Relaxed point defects in Al2AsS (P-3m1)

Each is one defect in a periodic cell, named by the atoms that it adds and removes. Nearby atoms may have rearranged, and its site needn't be the most stable one. Unless it was free, the lattice is the bulk crystal's, which may come from another functional.

One S vacancy (Al36As18S17), relaxed in HSE06:
71
Lattice="-11.4581 0 0 5.729 -9.923 0 0 0 14.9388" pbc="T T T"
Al -3.818 -6.621 1.303
Al -0.001 -6.626 1.29
Al 3.816 -6.621 1.303
Al -5.73 -3.31 1.298
Al -1.913 -3.313 1.29
Al 1.912 -3.313 1.29
Al -7.635 -0.01 1.298
Al -3.824 -0.01 1.298
Al -0.001 -0.009 1.303
As -5.73 -7.724 2.273
As -1.908 -7.727 2.275
As 1.907 -7.727 2.275
As -7.639 -4.414 2.275
As -3.82 -4.414 2.275
As -0.001 -4.417 2.261
As -9.546 -1.111 2.275
As -5.73 -1.109 2.29
As -1.913 -1.111 2.275
Al -5.73 -7.725 4.639
Al -1.908 -7.725 4.644
Al 1.907 -7.725 4.644
Al -7.641 -4.415 4.644
Al -3.819 -4.415 4.644
Al -0.001 -4.417 4.632
Al -9.547 -1.112 4.644
Al -1.912 -1.112 4.644
Al -5.73 -1.109 4.659
S -3.82 -8.827 5.511
S -0.001 -8.824 5.521
S 3.819 -8.827 5.511
S -5.73 -5.52 5.51
S -1.908 -5.519 5.507
S 1.907 -5.519 5.507
S -7.642 -2.214 5.521
S -3.817 -2.214 5.521
S -0.001 -2.215 5.507
S -1.922 -7.725 9.419
S 1.921 -7.725 9.419
S -7.633 -4.43 9.418
S -3.826 -4.43 9.418
S -0.001 -4.418 9.436
S -9.556 -1.099 9.419
S -5.73 -1.111 9.404
S -1.903 -1.099 9.419
Al -3.848 -8.812 10.311
Al -0.001 -8.83 10.279
Al 3.847 -8.812 10.311
Al -5.73 -5.56 10.309
Al -1.917 -5.524 10.293
Al 1.916 -5.524 10.293
Al -7.637 -2.213 10.279
Al -3.822 -2.213 10.279
Al -0.001 -2.206 10.293
As -0.001 -8.827 12.649
As -7.64 -2.214 12.648
As -3.819 -2.214 12.648
As -3.822 -8.827 12.683
As 3.821 -8.827 12.683
As -5.73 -5.522 12.681
As -1.911 -5.521 12.664
As 1.91 -5.521 12.664
As -0.001 -2.211 12.664
Al -0.001 -6.625 13.639
Al -5.73 -3.3 13.64
Al -1.912 -3.314 13.639
Al 1.911 -3.314 13.639
Al -7.626 -0.015 13.639
Al -3.833 -0.015 13.639
Al -3.815 -6.619 13.66
Al 3.814 -6.619 13.66
Al -0.001 -0.014 13.66
